Relaxed structures: Pm-3m TiRe(110) on Fd-3m La2Hf2O7(110)

6 cells of TiRe(110) on 1 of La2Hf2O7(110), with [1-12] along [1-10]; the film is strained by +0.1% and +0.1% in the plane and +0.1% along its normal. The learned potential PET-MAD placed the film on the substrate, for up to three pairs of terminations. DFT then relaxed up to 6 Å on each side of the interface, with the rest of the substrate held and the rest of the film rigid, and the same atoms of each slab alone.

The interface (20 Hf, 20 La, 70 O, 36 Re and 36 Ti atoms), relaxed in r2SCAN+rVV10:
182
Lattice="7.5917 0 0 0 10.7363 0 0 0 46.08" pbc="T T F"
O 1.687 8.109 7.026
O 5.905 8.106 7.031
La 3.79 9.571 7.236
Hf 7.59 9.229 7.37
O 1.476 0.012 7.587
O 6.118 0.011 7.585
O 3.797 0.723 8.864
La 1.924 6.697 8.998
La 5.668 6.697 8.996
O 0 2.124 9.117
O 3.796 5.185 9.107
O 0.001 5.505 9.135
O 3.793 8.301 9.053
Hf 1.805 1.203 9.188
Hf 5.788 1.2 9.187
O 0.002 8.545 9.182
O 5.335 2.703 10.549
O 2.256 2.701 10.553
O 1.581 10.7 10.689
O 6.01 10.699 10.691
La 7.59 4.045 10.852
Hf 3.795 4.097 10.878
Hf 0 9.323 11.079
La 3.795 9.255 11.094
O 2.236 5.364 11.375
O 5.355 5.362 11.377
O 1.579 8.074 11.365
O 6.014 8.072 11.363
O 3.796 0 12.899
La 1.898 1.342 12.899
La 5.694 1.342 12.899
O 0 2.684 12.899
O 3.796 3.165 12.899
O 0 5.849 12.899
Hf 1.898 6.71 12.899
Hf 5.694 6.71 12.899
O 3.796 7.572 12.899
O 0 10.256 12.899
O 2.238 5.368 14.457
O 5.354 5.368 14.457
O 1.558 8.052 14.457
O 6.034 8.052 14.457
La 0 4.026 14.796
Hf 3.796 4.026 14.796
Hf 0 9.394 14.796
La 3.796 9.394 14.796
O 1.558 0 15.136
O 6.034 0 15.136
O 2.238 2.684 15.136
O 5.354 2.684 15.136
O 3.796 0.481 16.694
Hf 1.898 1.342 16.694
Hf 5.694 1.342 16.694
O 0 2.203 16.694
O 3.796 4.887 16.694
O 0 5.368 16.694
La 1.898 6.71 16.694
La 5.694 6.71 16.694
O 3.796 8.052 16.694
O 0 8.533 16.694
O 1.558 0 18.253
O 6.034 0 18.253
O 2.238 2.684 18.253
O 5.354 2.684 18.253
La 0 4.026 18.592
Hf 3.796 4.026 18.592
Hf 0 9.394 18.592
La 3.796 9.394 18.592
O 2.238 5.368 18.932
O 5.354 5.368 18.932
O 1.558 8.052 18.932
O 6.034 8.052 18.932
La 1.917 1.388 20.5
La 5.661 1.4 20.453
O 7.581 2.688 20.492
O 3.783 3.167 20.497
O 0.004 5.84 20.463
Hf 1.884 6.683 20.48
Hf 5.714 6.678 20.485
O 3.798 7.541 20.471
O 7.588 10.287 20.541
O 3.806 10.712 20.532
O 6.072 8.128 21.92
O 5.312 5.356 21.99
O 1.576 8.091 21.983
O 2.223 5.395 22.062
La 3.85 9.125 22.301
Hf 0.025 9.329 22.371
Hf 3.775 4.104 22.469
La 7.538 4.114 22.459
O 2.177 2.728 22.7
O 5.355 2.708 22.698
O 1.606 10.731 22.834
O 6.017 10.672 22.979
Hf 1.781 1.404 24.186
Hf 5.748 1.44 24.211
O 7.51 5.495 24.217
O 7.564 2.293 24.266
O 3.78 4.973 24.311
O 3.793 8.086 24.336
O 0.121 8.414 24.305
La 1.918 6.535 24.442
O 3.757 1.153 24.629
La 5.562 6.404 24.853
O 1.355 0.11 25.799
Hf 7.445 9.481 25.916
O 6.081 0.302 25.962
La 3.756 9.835 25.982
O 5.733 8.244 26.634
O 2.485 6.762 26.903
Ti 1.194 0.36 28.031
Re 6.229 1.085 27.984
Ti 6.386 3.838 28.144
Re 3.894 4.74 28.114
Ti 1.292 5.692 28.13
Re 6.375 6.544 28.127
Ti 3.795 2.216 28.183
Re 1.333 3.056 28.198
Ti 3.799 7.397 28.248
Re 1.239 8.391 28.222
Ti 6.27 9.184 28.412
Re 3.692 10.231 28.519
Re 2.532 1.215 30.323
Ti 0.021 2.096 30.32
Re 5.098 2.985 30.296
Re 0.026 4.746 30.318
Ti 5.121 5.622 30.325
Re 2.563 6.527 30.334
Ti 5.114 0.339 30.441
Ti 2.554 3.876 30.363
Ti 0.036 7.421 30.378
Re 5.082 8.323 30.417
Re 0.028 10.171 30.365
Ti 2.508 9.219 30.454
Ti 1.284 0.302 32.55
Re 6.367 1.199 32.55
Re 1.294 2.971 32.544
Ti 6.365 3.863 32.538
Re 3.836 4.762 32.541
Ti 3.823 2.094 32.562
Ti 1.299 5.641 32.553
Re 6.354 6.538 32.554
Ti 3.825 7.436 32.565
Re 1.287 8.325 32.559
Ti 6.36 9.239 32.567
Re 3.818 10.142 32.581
Ti 5.093 0.285 34.744
Re 2.564 1.18 34.732
Ti 0.032 2.075 34.744
Re 5.095 2.969 34.732
Ti 2.562 3.864 34.744
Re 0.033 4.759 34.732
Ti 5.093 5.654 34.744
Re 2.564 6.548 34.732
Ti 0.032 7.443 34.744
Re 5.095 8.337 34.732
Ti 2.562 9.232 34.744
Re 0.033 10.127 34.732
Ti 1.299 0.289 36.891
Ti 3.83 2.078 36.891
Ti 6.36 3.868 36.891
Ti 1.299 5.657 36.891
Ti 3.83 7.446 36.891
Ti 6.36 9.236 36.891
Re 6.36 1.182 36.952
Re 1.299 2.972 36.952
Re 3.829 4.761 36.952
Re 6.36 6.55 36.952
Re 1.299 8.34 36.952
Re 3.829 10.129 36.952
Re 2.565 1.18 39.007
Re 5.096 2.969 39.007
Re 0.035 4.759 39.007
Re 2.565 6.548 39.007
Re 5.096 8.338 39.007
Re 0.035 10.127 39.007
Ti 5.096 0.288 39.085
Ti 0.035 2.078 39.085
Ti 2.566 3.867 39.085
Ti 5.096 5.656 39.085
Ti 0.035 7.446 39.085
Ti 2.566 9.235 39.085

The strained slab of Pm-3m TiRe(110) alone (36 Re and 36 Ti atoms), relaxed in r2SCAN+rVV10:
72
Lattice="7.5917 0 0 0 10.7363 0 0 0 24" pbc="T T F"
Ti 1.27 0.309 6.587
Re 6.325 1.202 6.566
Ti 3.801 2.099 6.589
Re 1.27 2.994 6.572
Ti 6.332 3.884 6.589
Re 3.802 4.784 6.566
Ti 1.264 5.681 6.587
Re 6.321 6.567 6.566
Ti 3.797 7.468 6.589
Re 1.268 8.362 6.572
Ti 6.331 9.252 6.589
Re 3.806 10.152 6.566
Ti 5.064 0.308 8.733
Re 2.533 1.202 8.708
Ti 0.004 2.098 8.734
Re 5.064 2.992 8.708
Ti 2.531 3.887 8.733
Re 0.002 4.782 8.708
Ti 5.063 5.676 8.733
Re 2.533 6.57 8.708
Ti 0.003 7.466 8.734
Re 5.063 8.36 8.709
Ti 2.532 9.254 8.734
Re 0.002 10.15 8.709
Ti 1.267 0.308 10.913
Re 6.328 1.203 10.908
Ti 3.798 2.097 10.913
Re 1.267 2.992 10.91
Ti 6.328 3.887 10.914
Re 3.797 4.781 10.908
Ti 1.267 5.676 10.913
Re 6.328 6.571 10.908
Ti 3.798 7.465 10.914
Re 1.267 8.36 10.911
Ti 6.328 9.255 10.914
Re 3.798 10.149 10.908
Ti 5.062 0.308 13.1
Re 2.533 1.202 13.088
Ti 0.001 2.097 13.1
Re 5.064 2.992 13.088
Ti 2.532 3.887 13.1
Re 0.003 4.781 13.088
Ti 5.062 5.676 13.1
Re 2.533 6.57 13.088
Ti 0.001 7.466 13.1
Re 5.064 8.36 13.088
Ti 2.532 9.255 13.1
Re 0.003 10.149 13.088
Ti 1.269 0.311 15.247
Ti 3.799 2.101 15.247
Ti 6.33 3.89 15.247
Ti 1.269 5.68 15.247
Ti 3.799 7.469 15.247
Ti 6.33 9.258 15.247
Re 6.329 1.205 15.308
Re 1.268 2.994 15.308
Re 3.799 4.784 15.308
Re 6.329 6.573 15.308
Re 1.268 8.362 15.308
Re 3.799 10.152 15.308
Ti 5.066 0.311 17.442
Re 2.535 1.202 17.363
Ti 0.004 2.1 17.442
Re 5.065 2.992 17.363
Ti 2.535 3.889 17.442
Re 0.004 4.781 17.363
Ti 5.066 5.679 17.442
Re 2.535 6.571 17.363
Ti 0.004 7.468 17.442
Re 5.065 8.36 17.363
Ti 2.535 9.258 17.442
Re 0.004 10.149 17.363
